Relaxed structures: In0.75Al0.25As/In0.625Al0.375As0.8125Sb0.1875 on In0.875Al0.125As(001)

Each layer is strained to the substrate's lattice, and an alloy is one quasirandom cell.

Bulk In0.625Al0.375As0.8125Sb0.1875, strained in its (001) plane (6 Al, 13 As, 10 In and 3 Sb atoms), relaxed in r2SCAN+rVV10:
32
Lattice="8.5334 0 0 0 8.5334 0 0 0 11.9558" pbc="T T T"
In 4.196 8.522 0.685
In 0.108 0.071 0.803
Al 4.253 4.279 0.776
In 0 4.235 0.879
As 2.273 4.339 2.27
As 6.249 4.335 2.261
As 2.193 8.467 2.383
Sb 6.378 8.478 2.375
Al 2.272 6.368 3.714
In 2.193 2.171 3.809
Al 6.248 6.267 3.794
In 6.348 2.261 3.884
Sb 0.012 6.276 5.142
As 0.019 2.246 5.315
As 4.243 6.376 5.275
As 4.25 2.138 5.433
In 8.527 0.036 6.745
Al 4.253 4.264 6.677
Al 4.264 8.522 6.674
Al 0.012 4.201 6.769
As 2.164 4.236 8.012
As 6.369 4.235 8.019
As 2.269 0.024 8.127
As 6.257 0.024 8.131
In 2.259 6.349 9.55
In 6.268 6.361 9.574
In 2.185 2.186 9.668
In 6.346 2.169 9.694
Sb 0.011 6.398 11.123
As 0.016 2.169 11.188
As 4.249 6.268 11.248
As 4.249 2.263 11.296

A superlattice of the two layers (14 Al, 43 As, 34 In and 5 Sb atoms), relaxed in r2SCAN:
96
Lattice="8.5334 0 0 0 8.5334 0 0 0 35.6801" pbc="T T T"
In 0.003 0.018 0.745
Al 4.237 4.303 0.739
In 4.261 8.465 0.674
In 0.036 4.237 0.851
As 2.279 4.295 2.238
As 6.264 4.284 2.162
As 2.164 8.504 2.248
As 6.368 8.516 2.224
In 2.224 2.133 3.735
In 6.31 2.148 3.708
In 6.34 6.384 3.749
In 2.201 6.398 3.818
As 8.526 2.14 5.12
As 8.511 6.397 5.212
As 4.276 2.129 5.384
As 4.302 6.405 5.428
Al 4.289 0.02 6.716
In 8.504 0.034 6.69
Al 4.288 4.249 6.707
In 8.506 4.236 6.681
As 2.229 4.267 8.049
As 2.238 0.003 8.072
As 6.3 4.166 8.145
As 6.287 0.105 8.166
In 2.19 2.147 9.588
Al 6.347 2.146 9.58
In 2.194 6.39 9.59
In 6.348 6.394 9.581
As 8.43 2.12 10.919
As 0 6.424 11.026
As 4.378 2.229 11.083
As 4.278 6.316 11.191
In 8.509 0.038 12.541
Al 4.302 4.242 12.526
In 8.499 4.241 12.472
In 4.289 0.038 12.568
As 2.222 4.232 13.857
As 6.313 4.255 13.961
As 2.132 0.038 14.055
As 6.4 0.023 14.113
In 2.171 6.331 15.44
In 2.153 2.212 15.534
In 6.367 6.359 15.54
In 6.38 2.187 15.597
As 0.037 6.361 16.962
As 0.027 2.189 17.079
As 4.239 2.271 17.132
As 4.233 6.288 17.072
Al 4.248 4.299 18.542
In 0.109 8.494 18.48
In 4.184 8.532 18.47
In 0.012 4.328 18.615
As 2.27 4.363 20.02
As 6.259 4.364 19.993
As 2.159 8.45 20.119
Sb 6.401 8.458 20.096
In 2.168 2.171 21.521
Al 6.244 6.272 21.539
Al 2.275 6.374 21.464
In 6.369 2.262 21.579
Sb 0.01 6.276 22.874
As 0.014 2.248 23.04
As 4.244 6.381 23.01
As 4.254 2.137 23.115
Al 4.265 0 24.38
Al 4.254 4.254 24.382
In 8.526 0.037 24.461
Al 0.011 4.2 24.488
As 2.166 4.231 25.718
As 6.367 4.23 25.724
As 2.272 0.025 25.828
As 6.253 0.026 25.834
In 2.261 6.349 27.247
In 6.265 6.361 27.268
In 2.184 2.179 27.368
In 6.348 2.165 27.392
Sb 0.008 6.415 28.816
As 0.015 2.149 28.879
As 4.25 6.26 28.94
As 4.251 2.261 28.984
In 4.202 8.52 30.317
Al 4.256 4.271 30.419
In 0.103 0.072 30.48
In 0 4.228 30.491
As 2.259 4.322 31.884
As 6.266 4.315 31.882
As 2.215 8.464 32.026
Sb 6.355 8.475 32.036
Al 2.268 6.344 33.318
In 2.196 2.174 33.448
Al 6.252 6.235 33.411
In 6.343 2.268 33.542
Sb 0.017 6.337 34.736
As 4.234 6.251 34.849
As 0.027 2.172 34.943
As 4.238 2.248 35.087
